Relaxed structures from a DFT study of these cases:
- a 2-atom Al cluster on bare α-Al2O3(0001)
- a single Al adatom on bare α-Al2O3(0001)
- a 3-atom Al cluster on bare α-Al2O3(0001)
- a 4-atom Al cluster on bare α-Al2O3(0001)
- a 5-atom Al cluster on bare α-Al2O3(0001)
- a 6-atom Al cluster on bare α-Al2O3(0001)

They can include metastable forms and reference structures, such as a clean host or a free molecule. Learned potentials proposed many of the starting structures, and made any amorphous part.

A slab (Al62O84), relaxed in r2SCAN+rVV10 with the first 35 atoms held:
146
Lattice="12.5758 0 0 -6.2879 10.891 0 0 0 25.3" pbc="T T F"
Al 0.001 0 2
Al 8.085 1.556 2
Al 3.594 3.112 2
Al -0.897 4.668 2
Al 7.187 6.224 2
Al 2.696 7.78 2
Al -1.796 9.336 2
O 11.002 0.59 2.137
O 1.299 1.069 2.137
O 3.871 1.453 2.137
O 6.511 2.146 2.137
O 9.383 2.625 2.137
O -0.621 3.009 2.137
O 2.019 3.702 2.137
O 4.892 4.181 2.137
O 7.464 4.565 2.137
O -2.472 5.258 2.137
O 0.401 5.737 2.137
O 2.972 6.121 2.137
O 5.612 6.814 2.137
O -4.091 7.293 2.137
O -1.519 7.677 2.137
O 1.121 8.369 2.137
O 3.994 8.848 2.137
O 6.565 9.233 2.137
O -3.37 9.925 2.137
O -0.498 10.404 2.137
O 2.074 10.789 2.137
Al 5.39 1.038 3.002
Al 0.899 2.593 3.002
Al 8.984 4.149 3.002
Al 4.492 5.705 3.002
Al 0.001 7.261 3.002
Al -4.49 8.817 3.002
Al 3.594 10.373 3.002
Al 2.701 0.516 3.282
Al 10.773 2.073 3.286
Al 6.291 3.623 3.282
Al 1.801 5.192 3.274
Al -2.691 6.746 3.281
Al 5.383 8.301 3.276
Al 0.898 9.856 3.286
O 4.262 0.052 4.289
O 6.784 0.566 4.275
O 9.6 0.939 4.283
O -0.218 1.627 4.292
O 2.298 2.118 4.275
O 5.107 2.482 4.27
O 7.886 3.183 4.288
O 10.409 3.675 4.311
O 0.597 4.038 4.288
O 3.374 4.712 4.284
O 5.892 5.211 4.274
O 8.708 5.621 4.305
O -1.119 6.298 4.268
O 1.401 6.774 4.264
O 4.212 7.146 4.26
O 6.987 7.835 4.285
O -3.099 8.35 4.285
O -0.286 8.714 4.276
O 2.481 9.404 4.261
O 5.007 9.896 4.28
O -4.794 10.283 4.295
Al 2.689 7.785 5.14
Al 12.547 0.017 5.208
Al 8.081 1.554 5.191
Al 3.621 3.085 5.178
Al -0.9 4.721 5.176
Al 7.173 6.195 5.166
Al -1.782 9.328 5.202
Al 0.903 2.587 5.51
Al -4.483 8.831 5.514
Al 5.397 1.025 5.607
Al 9.006 4.139 5.62
Al 4.5 5.675 5.593
Al -0.004 7.293 5.62
Al 3.566 10.385 5.622
O 8.338 0.117 6.446
O 0.216 5.62 6.425
O 2.998 6.338 6.424
O 5.819 6.695 6.416
O -1.529 7.891 6.448
O 1.329 8.238 6.442
O 3.809 8.72 6.395
O 11.191 0.436 6.494
O 1.102 1.041 6.521
O 3.876 1.661 6.465
O 6.685 2.048 6.48
O 9.226 2.521 6.499
O 2.163 3.589 6.477
O 4.684 4.063 6.475
O 7.491 4.804 6.468
O -2.255 5.137 6.499
O 6.588 9.412 6.488
O -3.263 9.789 6.533
O -0.696 10.294 6.474
O 8.28 7.331 6.638
O -0.473 3.161 6.66
Al 1.81 5.242 7.242
Al 5.335 8.259 7.243
Al 2.698 0.521 7.539
Al 6.284 3.625 7.495
Al 0.929 9.818 7.501
Al 10.738 2.011 7.59
Al -2.604 6.754 7.577
Al 2.696 7.779 7.743
Al 8.095 1.518 7.778
Al 3.609 3.118 7.777
Al -0.882 4.718 7.826
Al 7.165 6.19 7.79
Al -1.727 9.311 7.813
Al 6.211 10.844 7.853
Al 0.831 2.551 8.186
Al -4.439 8.773 8.207
O 2.356 9.307 8.534
O 6.955 0.434 8.632
O 9.587 1.061 8.642
O 2.431 2.038 8.569
O 7.697 3.076 8.62
O 3.184 4.695 8.635
O 6.023 5.105 8.573
O 8.712 5.795 8.632
O -1.194 6.244 8.642
O 1.561 6.605 8.574
O 4.283 7.298 8.558
O -2.881 8.227 8.643
O -0.216 8.861 8.587
O -4.794 10.414 8.569
O -2.179 10.862 8.626
O -0.424 1.485 8.663
O 5.107 2.69 8.651
O -2.005 3.575 8.659
O 0.72 4.26 8.661
O 6.724 7.79 8.662
O 5.075 9.679 8.654
Al 5.397 1.033 8.867
Al 8.988 4.139 8.867
Al 4.569 5.633 9.365
Al 0.009 7.328 9.393
Al 3.464 10.371 9.391
Al 1.83 5.215 9.886
Al 5.293 8.26 9.891
Al 1.242 7.059 11.702
Al 3.414 9.149 11.708
Al 4.046 6.414 11.783
Al 2.778 7.635 13.569

A slab (Al62O84), relaxed in PBEsol with the first 35 atoms held:
146
Lattice="12.5758 0 0 -6.2879 10.891 0 0 0 25.3" pbc="T T F"
Al 0.001 0 2
Al 8.085 1.556 2
Al 3.594 3.112 2
Al -0.897 4.668 2
Al 7.187 6.224 2
Al 2.696 7.78 2
Al -1.796 9.336 2
O 11.002 0.59 2.137
O 1.299 1.069 2.137
O 3.871 1.453 2.137
O 6.511 2.146 2.137
O 9.383 2.625 2.137
O -0.621 3.009 2.137
O 2.019 3.702 2.137
O 4.892 4.181 2.137
O 7.464 4.565 2.137
O -2.472 5.258 2.137
O 0.401 5.737 2.137
O 2.972 6.121 2.137
O 5.612 6.814 2.137
O -4.091 7.293 2.137
O -1.519 7.677 2.137
O 1.121 8.369 2.137
O 3.994 8.848 2.137
O 6.565 9.233 2.137
O -3.37 9.925 2.137
O -0.498 10.404 2.137
O 2.074 10.789 2.137
Al 5.39 1.038 3.002
Al 0.899 2.593 3.002
Al 8.984 4.149 3.002
Al 4.492 5.705 3.002
Al 0.001 7.261 3.002
Al -4.49 8.817 3.002
Al 3.594 10.373 3.002
Al 2.696 0.515 3.286
Al 10.772 2.076 3.299
Al 6.299 3.63 3.294
Al 1.798 5.194 3.296
Al -2.696 6.739 3.29
Al 5.385 8.297 3.295
Al 0.906 9.856 3.296
O 4.27 0.075 4.283
O 6.791 0.565 4.295
O 9.601 0.928 4.286
O -0.205 1.621 4.282
O 2.306 2.134 4.299
O 5.128 2.491 4.29
O 7.871 3.175 4.29
O 10.402 3.668 4.298
O 0.622 4.049 4.304
O 3.354 4.716 4.321
O 5.873 5.217 4.29
O 8.696 5.594 4.281
O -1.108 6.293 4.283
O 1.405 6.778 4.294
O 4.197 7.145 4.294
O 6.955 7.843 4.285
O -3.099 8.339 4.269
O -0.279 8.716 4.279
O 2.48 9.401 4.289
O 4.987 9.881 4.284
O -4.786 10.281 4.298
Al -1.793 9.335 5.135
Al 8.104 1.561 5.202
Al 3.644 3.105 5.177
Al -0.893 4.687 5.199
Al 7.172 6.202 5.171
Al 2.7 7.787 5.191
Al 6.249 10.879 5.183
Al 0.885 2.601 5.525
Al 5.439 1.052 5.624
Al 8.978 4.131 5.637
Al 4.476 5.708 5.626
Al 0.015 7.257 5.618
Al -4.533 8.806 5.598
Al 3.589 10.378 5.648
O 3.874 1.693 6.44
O 8.28 7.181 6.421
O -1.531 7.898 6.447
O -3.188 9.789 6.437
O 8.333 0.113 6.484
O 11.206 0.487 6.46
O 1.139 1.011 6.496
O 6.713 2.029 6.539
O 9.21 2.505 6.469
O -0.556 3.195 6.54
O 4.677 4.074 6.514
O 7.458 4.778 6.491
O -2.267 5.162 6.454
O 0.193 5.652 6.514
O 2.962 6.316 6.528
O 5.768 6.707 6.506
O 1.306 8.273 6.465
O 3.8 8.746 6.508
O 6.575 9.474 6.507
O -0.698 10.306 6.472
O 2.075 3.492 6.697
Al 2.74 0.497 7.208
Al -2.726 6.755 7.283
Al 0.883 9.853 7.375
Al 10.762 2.074 7.531
Al 5.383 8.326 7.542
Al 6.351 3.608 7.571
Al 1.76 5.252 7.594
Al -1.817 9.313 7.735
Al 8.124 1.573 7.825
Al 3.659 3.098 7.833
Al -0.935 4.71 7.828
Al 7.187 6.23 7.756
Al 2.683 7.821 7.795
Al 6.256 10.884 7.796
Al 0.914 2.68 8.225
O 4.084 0.051 8.531
O 9.651 1.092 8.602
O -0.336 1.552 8.603
O -2.068 3.584 8.6
O 8.775 5.827 8.569
O 6.807 7.761 8.616
O -2.977 8.179 8.612
O -0.292 8.917 8.588
O 2.465 1.923 8.735
O 5.159 2.63 8.652
O 7.759 3.109 8.703
O 0.59 4.309 8.689
O 3.199 4.625 8.689
O 6.085 5.119 8.668
O -1.329 6.278 8.72
O 1.549 6.737 8.673
O 4.198 7.392 8.682
O 2.259 9.38 8.651
O 5.167 9.801 8.697
O -4.692 10.456 8.662
O 6.978 0.42 8.809
Al 4.497 5.723 8.785
Al 9.027 4.161 9.325
Al 0.042 7.302 9.291
Al -4.546 8.757 9.311
Al 3.67 10.433 9.34
Al 5.406 1.066 9.385
Al 2.773 0.42 9.832
Al -2.707 6.552 10.062
Al 1.402 10.144 10.249
Al -0.82 8.931 11.037
Al -3.328 9.236 11.566
Al 4.518 0.388 11.809

A slab (Al62O84), relaxed in rev-vdW-DF2 with the first 35 atoms held:
146
Lattice="12.5758 0 0 -6.2879 10.891 0 0 0 25.3" pbc="T T F"
Al 0.001 0 2
Al 8.085 1.556 2
Al 3.594 3.112 2
Al -0.897 4.668 2
Al 7.187 6.224 2
Al 2.696 7.78 2
Al -1.796 9.336 2
O 11.002 0.59 2.137
O 1.299 1.069 2.137
O 3.871 1.453 2.137
O 6.511 2.146 2.137
O 9.383 2.625 2.137
O -0.621 3.009 2.137
O 2.019 3.702 2.137
O 4.892 4.181 2.137
O 7.464 4.565 2.137
O -2.472 5.258 2.137
O 0.401 5.737 2.137
O 2.972 6.121 2.137
O 5.612 6.814 2.137
O -4.091 7.293 2.137
O -1.519 7.677 2.137
O 1.121 8.369 2.137
O 3.994 8.848 2.137
O 6.565 9.233 2.137
O -3.37 9.925 2.137
O -0.498 10.404 2.137
O 2.074 10.789 2.137
Al 5.39 1.038 3.002
Al 0.899 2.593 3.002
Al 8.984 4.149 3.002
Al 4.492 5.705 3.002
Al 0.001 7.261 3.002
Al -4.49 8.817 3.002
Al 3.594 10.373 3.002
Al 2.696 0.515 3.293
Al 10.772 2.076 3.307
Al 6.299 3.631 3.301
Al 1.798 5.194 3.305
Al -2.697 6.739 3.297
Al 5.384 8.297 3.303
Al 0.906 9.856 3.305
O 4.269 0.073 4.293
O 6.793 0.564 4.305
O 9.6 0.929 4.296
O -0.205 1.622 4.293
O 2.307 2.134 4.311
O 5.128 2.49 4.298
O 7.87 3.174 4.299
O 10.403 3.669 4.307
O 0.621 4.05 4.316
O 3.352 4.715 4.331
O 5.874 5.217 4.3
O 8.693 5.596 4.292
O -1.11 6.293 4.293
O 1.404 6.779 4.303
O 4.197 7.146 4.304
O 6.956 7.843 4.295
O -3.098 8.339 4.279
O -0.28 8.717 4.29
O 2.48 9.399 4.3
O 4.989 9.881 4.293
O -4.786 10.282 4.308
Al 8.104 1.562 5.214
Al 3.647 3.105 5.187
Al -0.896 4.688 5.213
Al 7.169 6.204 5.187
Al 2.699 7.785 5.208
Al -1.794 9.333 5.151
Al 6.25 10.88 5.195
Al 0.884 2.603 5.544
Al 5.438 1.05 5.638
Al 4.474 5.71 5.649
Al 0.014 7.258 5.634
Al -4.533 8.805 5.612
Al 8.975 4.133 5.652
Al 3.588 10.376 5.665
O 8.282 7.181 6.444
O 8.332 0.109 6.507
O 11.206 0.487 6.478
O 1.142 1.009 6.517
O 3.873 1.691 6.458
O 9.209 2.506 6.486
O 4.675 4.071 6.528
O 7.456 4.777 6.513
O -2.273 5.165 6.477
O 0.192 5.655 6.534
O 2.956 6.319 6.544
O 5.771 6.711 6.522
O -1.533 7.896 6.468
O 1.304 8.276 6.486
O 3.802 8.747 6.532
O 6.577 9.471 6.528
O -3.189 9.79 6.457
O -0.698 10.308 6.497
O 6.709 2.028 6.556
O -0.561 3.196 6.558
O 2.071 3.498 6.725
Al 2.743 0.494 7.227
Al -2.728 6.758 7.314
Al 0.881 9.849 7.403
Al 10.759 2.073 7.548
Al 6.344 3.607 7.588
Al 1.759 5.26 7.616
Al 5.385 8.322 7.564
Al 8.121 1.565 7.847
Al 7.185 6.229 7.784
Al 2.683 7.825 7.825
Al -1.817 9.314 7.765
Al 6.26 10.882 7.819
Al 3.657 3.107 7.854
Al -0.939 4.714 7.851
Al 0.913 2.687 8.273
O 4.083 0.051 8.572
O 9.65 1.091 8.625
O -0.336 1.551 8.629
O 10.504 3.584 8.625
O 8.772 5.817 8.608
O -2.982 8.187 8.645
O -0.293 8.911 8.615
O 5.154 2.633 8.675
O 7.752 3.104 8.725
O 0.586 4.317 8.72
O 3.204 4.631 8.723
O 6.078 5.122 8.699
O 1.544 6.743 8.702
O 4.198 7.385 8.715
O 6.808 7.757 8.65
O 2.264 9.383 8.692
O 5.168 9.8 8.722
O -4.694 10.455 8.697
O 6.976 0.422 8.849
O 2.465 1.935 8.769
O -1.331 6.277 8.756
Al 4.498 5.723 8.904
Al 0.038 7.303 9.339
Al 5.407 1.076 9.422
Al 9.021 4.144 9.358
Al -4.55 8.756 9.354
Al 3.683 10.441 9.388
Al 2.76 0.439 9.869
Al -2.706 6.518 10.109
Al 1.415 10.148 10.297
Al -0.81 8.935 11.112
Al -3.34 9.274 11.625
Al 4.516 0.441 11.869

A slab (Al62O84), relaxed in PBEsol with the first 35 atoms held:
146
Lattice="12.5758 0 0 -6.2879 10.891 0 0 0 25.3" pbc="T T F"
Al 0.001 0 2
Al 8.085 1.556 2
Al 3.594 3.112 2
Al -0.897 4.668 2
Al 7.187 6.224 2
Al 2.696 7.78 2
Al -1.796 9.336 2
O 11.002 0.59 2.137
O 1.299 1.069 2.137
O 3.871 1.453 2.137
O 6.511 2.146 2.137
O 9.383 2.625 2.137
O -0.621 3.009 2.137
O 2.019 3.702 2.137
O 4.892 4.181 2.137
O 7.464 4.565 2.137
O -2.472 5.258 2.137
O 0.401 5.737 2.137
O 2.972 6.121 2.137
O 5.612 6.814 2.137
O -4.091 7.293 2.137
O -1.519 7.677 2.137
O 1.121 8.369 2.137
O 3.994 8.848 2.137
O 6.565 9.233 2.137
O -3.37 9.925 2.137
O -0.498 10.404 2.137
O 2.074 10.789 2.137
Al 5.39 1.038 3.002
Al 0.899 2.593 3.002
Al 8.984 4.149 3.002
Al 4.492 5.705 3.002
Al 0.001 7.261 3.002
Al -4.49 8.817 3.002
Al 3.594 10.373 3.002
Al 2.701 0.516 3.295
Al 10.773 2.073 3.299
Al 6.291 3.622 3.295
Al 1.801 5.192 3.288
Al -2.691 6.746 3.294
Al 5.383 8.301 3.291
Al 0.899 9.856 3.299
O 4.261 0.052 4.301
O 6.784 0.564 4.285
O 9.603 0.939 4.295
O -0.22 1.629 4.301
O 2.298 2.116 4.284
O 5.11 2.481 4.28
O 7.885 3.183 4.298
O 10.408 3.673 4.322
O 0.599 4.04 4.296
O 3.371 4.713 4.295
O 5.891 5.208 4.284
O 8.71 5.622 4.316
O -1.12 6.301 4.279
O 1.399 6.773 4.275
O 4.213 7.145 4.27
O 6.985 7.836 4.294
O -3.099 8.348 4.294
O -0.284 8.715 4.286
O 2.481 9.405 4.271
O 5.007 9.894 4.291
O -4.793 10.285 4.305
Al 12.548 0.018 5.223
Al 8.081 1.554 5.204
Al 3.622 3.084 5.191
Al -0.9 4.721 5.19
Al 7.172 6.195 5.18
Al 2.69 7.784 5.154
Al -1.782 9.328 5.216
Al 0.902 2.589 5.521
Al -4.483 8.83 5.525
Al 5.398 1.024 5.622
Al 9.006 4.139 5.635
Al 4.499 5.676 5.609
Al -0.004 7.293 5.636
Al 3.568 10.384 5.638
O 0.215 5.62 6.446
O 2.996 6.339 6.444
O 5.819 6.695 6.436
O 3.811 8.718 6.416
O 8.337 0.116 6.465
O 11.192 0.438 6.515
O 1.104 1.045 6.541
O 3.877 1.658 6.487
O 6.685 2.047 6.502
O 9.228 2.522 6.522
O 2.159 3.586 6.499
O 4.684 4.061 6.493
O 7.491 4.803 6.49
O -2.258 5.138 6.522
O -1.531 7.891 6.467
O 1.329 8.241 6.463
O 6.593 9.412 6.511
O -0.695 10.294 6.498
O -3.265 9.789 6.553
O -0.474 3.162 6.678
O 8.281 7.33 6.656
Al 1.81 5.241 7.278
Al 5.336 8.26 7.28
Al 6.283 3.626 7.519
Al 0.929 9.816 7.527
Al 2.698 0.522 7.568
Al 10.742 2.01 7.617
Al -2.605 6.755 7.605
Al 8.098 1.515 7.803
Al 3.608 3.119 7.803
Al 7.161 6.193 7.817
Al 2.697 7.779 7.769
Al -1.729 9.307 7.84
Al -0.878 4.72 7.854
Al 6.212 10.846 7.883
Al 0.837 2.551 8.184
Al -4.441 8.778 8.205
O 2.435 2.035 8.607
O 6.027 5.101 8.611
O 1.561 6.608 8.61
O 4.281 7.297 8.592
O -0.216 8.867 8.626
O 2.35 9.304 8.574
O -4.792 10.419 8.607
O 6.965 0.425 8.67
O 9.591 1.068 8.681
O -0.422 1.49 8.699
O 5.107 2.701 8.689
O 7.687 3.069 8.654
O -1.995 3.57 8.695
O 0.722 4.261 8.692
O 3.181 4.695 8.662
O 8.711 5.805 8.667
O -1.202 6.242 8.682
O 6.723 7.792 8.692
O -2.885 8.226 8.678
O 5.077 9.679 8.69
O -2.188 10.856 8.664
Al 5.398 1.033 8.856
Al 8.989 4.138 8.855
Al 4.569 5.63 9.41
Al 0.006 7.327 9.432
Al 3.463 10.372 9.431
Al 1.833 5.218 9.934
Al 5.291 8.255 9.94
Al 1.246 7.082 11.737
Al 3.399 9.137 11.737
Al 4.034 6.4 11.829
Al 2.775 7.639 13.628

A slab (Al62O84), relaxed in rev-vdW-DF2 with the first 35 atoms held:
146
Lattice="12.5758 0 0 -6.2879 10.891 0 0 0 25.3" pbc="T T F"
Al 0.001 0 2
Al 8.085 1.556 2
Al 3.594 3.112 2
Al -0.897 4.668 2
Al 7.187 6.224 2
Al 2.696 7.78 2
Al -1.796 9.336 2
O 11.002 0.59 2.137
O 1.299 1.069 2.137
O 3.871 1.453 2.137
O 6.511 2.146 2.137
O 9.383 2.625 2.137
O -0.621 3.009 2.137
O 2.019 3.702 2.137
O 4.892 4.181 2.137
O 7.464 4.565 2.137
O -2.472 5.258 2.137
O 0.401 5.737 2.137
O 2.972 6.121 2.137
O 5.612 6.814 2.137
O -4.091 7.293 2.137
O -1.519 7.677 2.137
O 1.121 8.369 2.137
O 3.994 8.848 2.137
O 6.565 9.233 2.137
O -3.37 9.925 2.137
O -0.498 10.404 2.137
O 2.074 10.789 2.137
Al 5.39 1.038 3.002
Al 0.899 2.593 3.002
Al 8.984 4.149 3.002
Al 4.492 5.705 3.002
Al 0.001 7.261 3.002
Al -4.49 8.817 3.002
Al 3.594 10.373 3.002
Al 2.701 0.516 3.305
Al 10.773 2.073 3.308
Al 6.291 3.623 3.302
Al 1.801 5.191 3.296
Al -2.691 6.746 3.302
Al 5.384 8.301 3.299
Al 0.898 9.857 3.307
O 4.261 0.053 4.309
O 6.785 0.564 4.294
O 9.601 0.94 4.303
O -0.222 1.627 4.313
O 2.298 2.116 4.295
O 5.109 2.484 4.29
O 7.883 3.184 4.306
O 10.409 3.671 4.331
O 0.6 4.041 4.308
O 3.371 4.713 4.305
O 5.892 5.209 4.293
O 8.71 5.622 4.324
O -1.12 6.299 4.287
O 1.402 6.773 4.285
O 4.212 7.148 4.281
O 6.984 7.835 4.305
O -3.098 8.346 4.305
O -0.284 8.716 4.296
O 2.479 9.404 4.281
O 5.007 9.894 4.301
O -4.792 10.284 4.315
Al 12.548 0.015 5.234
Al 8.081 1.556 5.215
Al 3.62 3.085 5.203
Al -0.901 4.719 5.201
Al 7.174 6.195 5.191
Al 2.69 7.785 5.169
Al -1.782 9.33 5.227
Al 0.901 2.587 5.545
Al -4.482 8.829 5.55
Al 5.398 1.026 5.64
Al 4.5 5.676 5.623
Al 9.005 4.14 5.652
Al -0.003 7.292 5.65
Al 3.566 10.385 5.652
O 3.808 8.722 6.438
O 8.335 0.114 6.485
O 11.188 0.439 6.533
O 3.874 1.66 6.503
O 6.686 2.051 6.518
O 9.227 2.521 6.535
O 2.163 3.591 6.518
O 4.688 4.064 6.513
O 7.489 4.801 6.506
O -2.258 5.139 6.536
O 0.217 5.62 6.465
O 3 6.339 6.468
O 5.817 6.695 6.456
O -1.529 7.888 6.486
O 1.327 8.239 6.486
O 6.586 9.411 6.53
O -0.689 10.294 6.513
O 1.104 1.034 6.558
O -3.256 9.794 6.569
O -0.483 3.159 6.699
O 8.287 7.321 6.675
Al 1.811 5.243 7.299
Al 5.333 8.258 7.3
Al 6.285 3.627 7.537
Al 0.93 9.818 7.549
Al 2.7 0.522 7.574
Al 10.736 2.013 7.629
Al -2.607 6.751 7.616
Al 8.094 1.52 7.824
Al 3.61 3.121 7.824
Al 7.164 6.187 7.837
Al 2.696 7.778 7.802
Al -0.885 4.718 7.872
Al -1.724 9.311 7.857
Al 6.207 10.842 7.899
Al 0.831 2.549 8.261
Al -4.437 8.775 8.287
O 2.437 2.034 8.631
O 6.025 5.103 8.634
O 1.56 6.607 8.649
O 4.282 7.298 8.634
O -0.216 8.866 8.648
O 2.353 9.307 8.606
O -4.793 10.423 8.632
O 6.96 0.432 8.698
O 9.586 1.07 8.698
O -0.431 1.482 8.728
O 5.107 2.695 8.715
O 7.692 3.074 8.682
O -2.002 3.573 8.723
O 0.713 4.26 8.723
O 3.183 4.693 8.698
O 8.71 5.8 8.698
O -1.202 6.242 8.7
O 6.727 7.785 8.723
O -2.873 8.224 8.707
O 5.075 9.681 8.721
O -2.184 10.86 8.686
Al 5.396 1.032 8.943
Al 8.987 4.139 8.948
Al 4.575 5.624 9.449
Al -0.006 7.331 9.465
Al 3.46 10.383 9.465
Al 1.826 5.206 9.975
Al 5.303 8.265 9.981
Al 1.222 7.085 11.783
Al 3.394 9.163 11.787
Al 4.047 6.394 11.888
Al 2.765 7.649 13.678
